Relaxed structures: amorphous Cu57Ta37Zr6

A learned potential made each cell by melting and quenching, and DFT then relaxed it at 0 K.

A cell of the glass, with its volume free (Cu57Ta37Zr6), relaxed in r2SCAN:
100
Lattice="11.4113 0 0 0 11.4113 0 0 0 11.4113" pbc="T T T"
Cu 7.23 1.882 0.238
Cu 0.94 9.089 0.222
Ta 9.739 1.075 0.423
Ta 2.943 1.71 0.355
Cu 5.289 3.623 0.485
Cu 8.074 4.133 0.486
Zr 5.751 10.493 0.629
Cu 3.152 8.107 0.768
Cu 8.442 9.678 0.894
Ta 0.453 2.737 1.042
Zr 0.75 6.393 1.182
Cu 6.445 8.033 1.275
Ta 8.554 6.503 1.586
Cu 5.202 1.564 1.715
Ta 3.087 4.078 1.894
Cu 10.574 8.876 1.924
Cu 3.417 10.89 1.915
Cu 4.588 6.415 1.96
Zr 0.643 0.052 2.127
Cu 7.444 0.178 2.175
Cu 9.88 4.387 2.216
Cu 6.476 4.954 2.318
Cu 4.433 8.749 2.58
Zr 7.761 2.635 2.815
Ta 1.779 8.882 2.823
Cu 9.546 11.066 2.994
Cu 8.374 8.739 3.133
Ta 2.939 1.665 3.261
Cu 10.433 2.1 3.382
Ta 0.724 4.154 3.402
Cu 6.357 7.189 3.488
Cu 6.24 9.855 3.563
Cu 5.073 3.124 3.695
Ta 2.482 6.368 3.664
Ta 11 6.939 3.718
Cu 5.452 0.654 3.863
Cu 4.794 5.408 4.206
Cu 11.163 9.658 4.169
Cu 3.631 10.508 4.376
Cu 8.425 6.716 4.56
Cu 7.128 4.409 4.723
Cu 7.795 11.329 4.819
Cu 2.93 3.907 4.888
Cu 1.482 11.088 5.018
Cu 0.997 2.166 5.1
Ta 9.776 4.661 5.149
Ta 4.47 8.211 5.106
Cu 8.726 2.32 5.199
Cu 9.316 9.066 5.368
Cu 6.358 2.114 5.533
Ta 1.59 8.224 5.467
Cu 7.01 8.573 5.482
Ta 10.329 0.301 5.573
Ta 0.926 5.316 5.936
Ta 3.623 1.527 6.001
Cu 6.166 6.201 5.963
Cu 10.55 7.22 6.277
Ta 5.631 10.814 6.308
Cu 4.97 3.974 6.413
Ta 3.455 6.212 6.635
Cu 11.339 9.721 6.898
Ta 10.655 2.653 7.032
Cu 1.134 0.715 7.181
Cu 2.091 3.248 7.268
Ta 7.896 4.005 7.299
Ta 8.21 6.978 7.326
Ta 8.061 1.088 7.391
Zr 3.048 9.677 7.484
Ta 8.175 9.846 7.512
Cu 1.026 7.494 7.845
Ta 5.603 8.156 7.766
Ta 5.586 1.914 8.035
Ta 10.418 5.153 8.082
Cu 5.996 5.496 8.336
Cu 1.762 5.313 8.616
Ta 10.448 0.31 8.77
Ta 10.105 8.381 8.848
Ta 3.04 0.998 8.882
Cu 3.972 6.542 9.124
Ta 5.604 10.654 9.079
Cu 0.967 9.898 9.16
Ta 0.591 2.614 9.535
Zr 3.853 3.837 9.485
Ta 9.155 2.763 9.589
Cu 6.68 3.645 9.802
Ta 8.507 5.83 9.84
Cu 2.23 7.852 9.935
Cu 0.162 6.484 9.991
Ta 7.466 8.438 10.089
Ta 8.025 11.325 10.062
Cu 4.874 8.315 10.443
Cu 5.2 1.408 10.559
Ta 3.136 10.309 10.682
Cu 0.827 0.325 10.817
Cu 1.612 4.49 10.931
Cu 10.366 10.105 10.921
Cu 10.466 4.563 11.149
Ta 6.164 5.987 11.124
Cu 9.979 7.707 11.335
Cu 3.457 5.892 11.356

A cell of the glass, with its volume free (Cu57Ta37Zr6), relaxed in r2SCAN:
100
Lattice="11.4404 0 0 0 11.4404 0 0 0 11.4404" pbc="T T T"
Cu 9.54 6.062 0.038
Ta 0.944 9.776 0.123
Cu 8.573 10.921 0.238
Cu 9.828 3.647 0.636
Cu 7.199 3.922 0.606
Cu 6.886 9.319 0.82
Ta 5.034 1.832 0.868
Cu 0.48 5.339 0.899
Zr 10.727 1.031 1.05
Zr 5.915 6.512 1.166
Cu 2.878 3.384 1.348
Cu 7.922 1.846 1.382
Cu 11.208 7.631 1.37
Ta 2.966 8.226 1.502
Zr 2.206 0.845 1.558
Cu 3.092 5.64 1.564
Cu 8.556 7.643 1.603
Cu 10.132 9.787 1.632
Ta 4.358 10.545 1.709
Cu 6.767 11.395 2.142
Cu 5.113 4.143 2.328
Cu 9.059 0.225 2.771
Ta 0.657 3.459 2.812
Ta 10.018 5.453 2.811
Cu 7.458 4.696 2.897
Ta 0.893 9.809 2.97
Cu 8.238 9.564 3.114
Ta 5.903 8.668 3.175
Ta 9.546 2.766 3.313
Zr 1.271 6.658 3.362
Cu 4.293 2.115 3.547
Cu 6.752 2.273 3.472
Cu 10.198 8.124 3.613
Cu 0.276 1.012 3.692
Ta 4.33 6.535 3.7
Cu 2.978 4.212 3.791
Cu 2.995 0.166 3.947
Cu 7.998 6.899 3.89
Ta 3.088 9.077 4.313
Cu 10.268 10.536 4.542
Ta 5.629 11.121 4.469
Cu 5.611 4.234 4.689
Ta 8.299 0.801 5.153
Cu 10.246 6.303 5.251
Ta 8.34 3.919 5.382
Ta 0.671 4.581 5.486
Cu 6.356 6.437 5.492
Ta 2.325 2.14 5.578
Ta 8.317 9.043 5.604
Cu 2.539 6.902 5.658
Ta 1.17 10.944 5.691
Ta 0.079 8.487 5.932
Ta 5.243 8.702 5.87
Ta 5.852 2.033 6.1
Ta 10.841 2.115 6.134
Ta 3.519 4.56 6.366
Cu 8.525 6.563 6.705
Ta 3.881 11.28 6.676
Cu 2.662 8.889 7.086
Ta 6.887 10.772 7.116
Ta 9.998 11.104 7.194
Cu 4.45 6.776 7.366
Ta 10.002 4.432 7.578
Zr 6.582 4.752 7.563
Ta 8.201 2.108 7.683
Cu 6.82 7.834 7.749
Cu 3.896 2.367 7.848
Cu 10.85 6.85 7.839
Ta 1.51 0.848 8.037
Ta 1.414 3.598 8.091
Ta 1.915 6.372 8.076
Ta 9.15 8.811 8.324
Cu 4.747 9.314 8.373
Ta 0.602 9.474 8.624
Cu 5.513 0.632 8.682
Cu 4.086 4.732 8.964
Cu 8.827 6.283 9.147
Ta 10.639 2.11 9.179
Cu 8.202 11.371 9.242
Cu 5.388 7.173 9.512
Cu 6.729 9.542 9.646
Cu 2.828 8.477 9.695
Ta 6.085 2.746 9.842
Cu 8.591 3.945 9.798
Cu 11.056 4.763 9.919
Cu 10.416 10.961 10.012
Cu 6.674 5.358 10.213
Zr 3.609 11.056 10.224
Ta 3.06 2.464 10.287
Ta 0.554 7.241 10.343
Cu 1.09 0.669 10.513
Cu 2.055 4.872 10.494
Cu 8.516 1.755 10.63
Cu 7.615 7.607 10.687
Cu 3.567 6.576 10.844
Cu 9.821 8.673 10.887
Cu 6.301 0.071 11.002
Cu 4.843 8.813 11.166
Cu 0.754 3.018 11.436
Cu 4.683 4.382 11.358

A cell of the glass, with its volume free (Cu57Ta37Zr6), relaxed in r2SCAN:
100
Lattice="11.4175 0 0 0 11.4175 0 0 0 11.4175" pbc="T T T"
Cu 6.137 5.681 0.434
Ta 7.795 7.824 0.443
Ta 5.192 0.869 0.709
Zr 3.955 4.02 0.762
Ta 2.025 8.255 0.82
Ta 7.067 3.139 0.911
Ta 10.746 4.222 0.924
Cu 9.985 11.156 0.911
Cu 9.373 2.028 1.048
Cu 5.923 9.748 0.96
Cu 1.639 5.604 1.443
Cu 8.346 5.419 1.472
Cu 7.58 0.302 1.565
Cu 0.503 1.057 1.739
Cu 3.902 6.54 1.792
Ta 10.536 6.984 1.844
Ta 3.057 10.71 1.803
Cu 1.58 3.188 2.014
Cu 6.09 7.439 2.261
Ta 0.201 9.714 2.486
Ta 8.76 9.232 2.675
Ta 6.188 4.852 3.008
Cu 9.403 0.868 3.089
Zr 3.732 1.868 3.144
Cu 1.57 7.406 3.175
Cu 3.75 8.643 3.21
Ta 5.661 10.897 3.246
Ta 9.004 3.672 3.319
Cu 3.031 4.745 3.33
Ta 6.675 2.104 3.558
Ta 0.237 5.026 3.582
Cu 1.453 0.293 3.805
Cu 11.271 2.294 3.809
Ta 8.424 6.451 3.937
Cu 4.396 6.388 4.182
Cu 6.122 8.492 4.256
Cu 7.81 11.267 4.619
Ta 10.736 7.692 4.669
Cu 3.713 10.687 4.727
Cu 1.978 3.121 4.754
Ta 10.438 10.685 4.836
Cu 4.715 3.778 4.943
Ta 1.561 9.342 5.19
Cu 2.04 6.519 5.287
Ta 9.096 1.897 5.636
Ta 7.303 4.131 5.612
Cu 6.335 6.528 5.59
Ta 8.31 8.835 5.588
Cu 4.097 8.16 5.696
Ta 10.136 4.644 5.763
Cu 6.008 10.235 5.872
Ta 5.226 1.268 5.959
Ta 2.227 0.696 6.242
Cu 0.133 2.539 6.222
Cu 1.443 4.525 6.746
Cu 3.313 2.977 6.81
Cu 0.217 6.59 6.885
Zr 4.013 5.684 6.968
Cu 11.104 0.377 7.057
Ta 8.812 6.653 7.172
Ta 10.73 9.146 7.192
Cu 7.22 1.86 7.447
Cu 2.125 8.051 7.368
Ta 3.885 10.064 7.383
Ta 8.49 10.928 7.377
Ta 6.254 8.252 7.511
Cu 6.548 5.561 7.814
Cu 5.459 3.423 7.871
Cu 8.445 3.965 7.973
Cu 6.044 11.171 8.253
Cu 9.733 1.956 8.354
Ta 3.93 1.189 8.64
Zr 1.147 2.213 8.607
Ta 1.58 10.68 8.581
Zr 10.924 4.675 8.828
Cu 1.897 5.994 8.762
Cu 10.809 7.403 9.008
Cu 4.06 7.779 9.02
Cu 8.586 8.693 9.103
Cu 3.205 3.844 9.194
Ta 10.275 10.964 9.486
Cu 4.874 5.458 9.656
Cu 6.72 6.991 9.695
Cu 1.559 8.339 9.725
Cu 7.011 4.344 9.894
Cu 6.258 9.43 9.904
Zr 7.595 1.218 10.055
Cu 5.219 2.787 10.258
Cu 9.176 3.32 10.397
Ta 3.818 10.277 10.407
Ta 9.097 6.005 10.459
Cu 2.948 6.24 10.836
Cu 11.217 1.884 10.853
Cu 1.449 3.991 10.883
Cu 0.405 6.349 10.931
Cu 8.183 10.24 11.137
Ta 2.59 1.473 11.256
Cu 4.862 7.81 11.342
Ta 10.474 8.716 11.272
Ta 0.997 10.661 11.281

A cell of the glass, with its volume free (Cu57Ta37Zr6), relaxed in r2SCAN:
100
Lattice="11.4277 0 0 0 11.4277 0 0 0 11.4277" pbc="T T T"
Cu 6.802 7.055 0.235
Cu 2.084 7.243 0.191
Ta 7.095 9.693 0.237
Cu 8.219 2.577 0.25
Ta 2.33 9.828 0.514
Cu 1.116 3.004 0.798
Cu 4.5 5.919 0.784
Cu 8.791 0.223 0.932
Cu 5.92 3.822 0.855
Cu 9.832 6.59 0.906
Cu 0.083 10.911 0.882
Ta 6.373 1.044 1.373
Cu 9.826 4.016 1.483
Ta 0.615 5.587 1.493
Cu 9.71 9.518 1.488
Ta 3.438 1.086 1.577
Ta 4.797 10.044 1.85
Cu 7.681 5.569 1.894
Ta 3.067 4.218 2.196
Cu 0.838 1.175 2.323
Cu 8.394 7.843 2.254
Ta 5.957 7.575 2.516
Ta 3.218 7.718 2.533
Ta 0.48 8.246 2.711
Cu 7.621 3.485 2.818
Ta 9.619 1.721 2.892
Cu 5.097 2.716 3.094
Cu 5.463 5.075 3.094
Ta 7.422 10.324 3.113
Cu 10.934 10.791 3.215
Ta 2.315 10.479 3.436
Ta 0.409 3.504 3.518
Zr 9.9 5.759 3.618
Ta 4.887 0.301 3.979
Cu 9.724 8.832 4.039
Ta 1.685 5.904 4.054
Ta 2.598 1.835 4.212
Ta 7.22 1.499 4.302
Cu 7.543 8.172 4.578
Ta 4.858 9.165 4.644
Cu 7.262 5.758 4.679
Ta 3.68 4.094 5.068
Ta 9.199 11.307 5.136
Ta 4.624 6.603 5.194
Ta 0.232 1.156 5.297
Cu 6.296 3.698 5.331
Cu 11.249 7.407 5.329
Ta 2.247 8.387 5.309
Cu 0.11 9.931 5.421
Zr 9.299 3.111 5.699
Cu 4.67 1.708 6.094
Ta 0.155 4.693 6.081
Cu 9.165 6.206 6.19
Ta 3.016 11.062 6.281
Ta 6.733 10.506 6.418
Cu 9.395 8.8 6.531
Ta 2.132 2.75 6.929
Ta 6.842 7.762 6.889
Ta 7.096 1.701 7.137
Zr 2.443 6.015 7.116
Cu 4.944 3.641 7.419
Ta 4.139 8.571 7.486
Cu 1.164 9.528 7.53
Ta 7.283 4.775 7.646
Cu 11.326 6.953 7.65
Zr 9.896 0.1 7.824
Cu 11.147 2.586 7.897
Cu 4.991 6.069 7.894
Cu 5.067 0.224 8.066
Cu 1.261 0.632 8.203
Cu 9.969 4.879 8.204
Cu 8.898 7.008 8.47
Cu 8.205 9.403 8.655
Cu 0.89 4.898 8.83
Cu 10.594 8.81 8.876
Cu 3.509 1.695 8.964
Ta 8.757 2.779 8.959
Cu 3.395 4.177 9.024
Cu 5.9 9.629 9.101
Cu 3.014 10.379 9.105
Cu 6.597 7.288 9.367
Cu 1.633 8.162 9.408
Cu 1.448 2.819 9.749
Cu 3.348 6.525 9.657
Ta 7.52 0.437 9.81
Ta 6.015 2.722 9.805
Cu 0.584 10.457 9.887
Cu 5.453 5.218 10.112
Cu 10.988 6.524 10.094
Cu 9.641 10.301 10.523
Cu 10.803 4.12 10.644
Zr 8.195 5.128 10.611
Zr 10.646 1.436 10.737
Cu 8.897 7.975 10.666
Ta 4.771 11.364 10.731
Cu 2.028 0.787 10.823
Cu 2.252 4.864 11.039
Ta 4.55 8.355 11.048
Cu 3.761 2.909 11.196
Cu 11.367 8.509 11.413

A cell of the glass, with its volume free (Cu57Ta37Zr6), relaxed in r2SCAN:
100
Lattice="11.4172 0 0 0 11.4172 0 0 0 11.4172" pbc="T T T"
Cu 3.732 3.232 0.017
Ta 8.002 8.67 0.121
Cu 6.676 3.413 0.221
Cu 0.152 5.986 0.16
Ta 10.265 10.778 0.32
Cu 6.637 0.834 0.429
Cu 1.786 8.14 0.429
Cu 10.801 8.332 0.363
Cu 1.555 3.918 0.534
Cu 4.865 5.174 0.514
Zr 4.484 7.726 0.461
Ta 0.717 1.478 0.555
Ta 9.25 1.975 0.569
Cu 2.458 5.965 1.052
Cu 5.999 9.83 1.118
Cu 3.491 10.097 1.26
Cu 4.916 1.942 1.572
Cu 10.77 3.953 1.615
Ta 9.2 6.621 1.683
Cu 8.105 10.935 1.732
Cu 6.525 6.532 1.821
Cu 8.376 4.102 2.119
Zr 0.967 10.094 2.337
Cu 2.772 0.893 2.403
Cu 0.218 7.176 2.448
Cu 3.085 3.429 2.46
Cu 9.808 9.231 2.496
Cu 7.429 1.801 2.635
Cu 10.345 0.676 2.675
Cu 2.547 7.926 2.683
Zr 5.899 4.054 2.932
Cu 1.199 4.887 2.91
Cu 4.886 8.623 2.927
Cu 3.69 5.809 2.99
Cu 0.656 2.403 3.091
Ta 5.611 11.317 3.088
Ta 7.43 8.534 3.338
Cu 10.352 5.311 3.769
Cu 3.213 10.127 3.777
Cu 7.918 5.786 3.872
Cu 4.367 2.042 4.013
Cu 5.594 6.579 4.136
Ta 8.476 11.138 4.244
Cu 1.469 0.449 4.419
Zr 8.862 3.066 4.594
Cu 0.909 7.946 4.627
Cu 10.906 10.136 4.65
Ta 9.644 7.689 4.742
Cu 4.052 4.38 4.915
Cu 2.317 2.765 4.96
Cu 1.979 5.706 5.027
Cu 10.744 1.298 5.094
Ta 3.548 7.83 5.082
Cu 0.181 3.753 5.154
Ta 5.835 9.695 5.295
Ta 6.487 1.409 5.363
Cu 6.408 4.648 5.551
Ta 3.799 0.159 5.808
Cu 1.775 9.869 5.895
Ta 7.132 7.313 6.009
Cu 8.818 5.204 6.231
Cu 11.172 5.966 6.165
Ta 8.303 9.754 6.597
Cu 11.042 8.539 6.711
Cu 10.932 10.946 6.904
Ta 1.267 1.507 7.003
Ta 4.381 5.889 6.984
Ta 8.845 1.031 7.131
Ta 4.276 2.602 7.073
Ta 1.964 4.422 7.348
Ta 1.811 7.313 7.289
Ta 7.04 3.21 7.479
Ta 10.565 3.264 7.511
Cu 9.234 7.163 7.639
Zr 4.288 9.063 7.57
Ta 6.069 0.117 7.804
Cu 6.861 5.859 8.104
Cu 1.262 9.843 8.207
Ta 3.186 0.195 8.613
Cu 11.301 5.803 8.6
Cu 8.951 4.927 8.805
Ta 7.098 8.608 8.866
Zr 10.079 9.376 9.124
Ta 4.827 4.356 9.197
Cu 4.926 7.049 9.334
Ta 10.925 0.928 9.394
Ta 2.157 2.598 9.479
Ta 8.298 2.495 9.56
Cu 0.676 7.764 9.716
Cu 2.949 8.564 9.692
Ta 5.288 1.804 9.821
Ta 2.468 5.722 9.808
Ta 8.051 11.179 9.968
Cu 9.63 6.817 10.208
Ta 5.196 10.307 10.181
Ta 11.088 3.696 10.263
Ta 7.084 6.133 10.715
Ta 1.422 10.432 10.715
Cu 8.996 4.601 11.335
Cu 3.33 0.746 11.363

A cell of the glass, with its volume free (Cu57Ta37Zr6), relaxed in r2SCAN:
100
Lattice="11.4061 0 0 0 11.4061 0 0 0 11.4061" pbc="T T T"
Cu 8.375 1.872 0.06
Ta 1.009 7.994 0.135
Cu 11.198 10.185 0.088
Cu 0.74 3.793 0.166
Cu 4.06 0.859 0.316
Cu 2.217 5.691 0.313
Ta 9.28 7.711 0.29
Ta 4.098 7.767 0.251
Ta 6.545 6.129 0.369
Ta 8.659 4.578 0.829
Zr 5.943 3.077 1.016
Ta 3.042 3.251 1.048
Cu 10.406 2.713 1.23
Ta 6.679 8.801 1.236
Ta 1.363 1.025 1.278
Ta 11.141 5.86 1.535
Cu 4.324 5.405 1.598
Ta 6.638 0.147 1.676
Ta 9.788 0.17 1.708
Ta 4.077 10.072 1.915
Cu 8.295 2.351 2.441
Ta 2.127 7.494 2.528
Ta 10.849 8.429 2.605
Cu 8.593 9.612 2.597
Cu 4.208 1.329 2.654
Cu 0.695 3.693 2.715
Ta 8.488 6.84 2.916
Ta 1.414 10.351 2.861
Ta 5.108 7.264 3.133
Cu 2.474 5.063 3.206
Cu 9.694 4.333 3.276
Ta 6.821 4.812 3.273
Cu 4.367 3.709 3.463
Ta 10.78 1.634 3.592
Cu 6.285 2.269 3.747
Cu 2.219 2.212 3.793
Cu 6.519 9.337 3.807
Cu 8.246 0.262 4.008
Cu 3.318 9.019 4.225
Cu 5.678 0.098 4.278
Cu 10.665 10.598 4.3
Zr 0.087 6.116 4.496
Cu 3.292 0.07 4.557
Cu 8.482 2.814 4.786
Cu 0.862 8.662 4.92
Cu 2.769 6.73 4.952
Cu 6.692 7.185 5.237
Zr 8.896 8.89 5.212
Cu 4.77 5.434 5.29
Cu 4.341 2.291 5.434
Ta 10.901 3.373 5.525
Ta 8.738 5.475 5.562
Ta 1.055 0.779 5.723
Cu 4.98 9.726 5.677
Cu 6.409 3.8 5.857
Zr 2.281 4.11 5.975
Cu 6.963 1.482 6.058
Cu 7.183 10.628 6.081
Ta 9.648 0.753 6.326
Cu 2.478 9.874 6.29
Cu 4.281 7.685 6.479
Cu 10.689 7.58 6.567
Cu 4.612 0.376 6.789
Cu 11.239 9.957 6.755
Cu 1.534 6.976 7.038
Cu 6.395 8.66 7.284
Cu 8.461 7.407 7.425
Ta 8.621 3.448 7.498
Ta 11.008 5.173 7.569
Cu 2.859 2.015 7.661
Cu 4.548 3.731 7.709
Cu 3.489 5.838 7.7
Zr 6.254 5.835 7.728
Ta 0.093 2.211 7.949
Cu 8.75 9.957 7.92
Cu 6.038 1.968 8.144
Cu 4.09 9.728 8.122
Cu 1.845 11.284 8.162
Cu 1.633 8.971 8.482
Cu 6.485 10.872 8.456
Ta 8.572 1.118 8.896
Cu 10.902 11.051 8.919
Cu 4.65 7.669 9.07
Cu 4.136 0.472 9.168
Ta 1.85 4.224 9.211
Zr 10.523 8.364 9.159
Ta 8.735 5.82 9.5
Cu 2.216 6.896 9.521
Ta 7.231 8.206 9.749
Ta 10.098 3.455 9.932
Ta 7.055 3.751 9.863
Cu 4.341 2.682 10.024
Ta 1.86 1.616 10.174
Ta 4.351 5.185 10.21
Cu 11.309 5.882 10.287
Cu 6.33 1.102 10.438
Ta 5.316 10.148 10.692
Ta 2.455 10.201 10.727
Cu 10.681 1.078 10.763
Ta 8.408 10.465 10.902
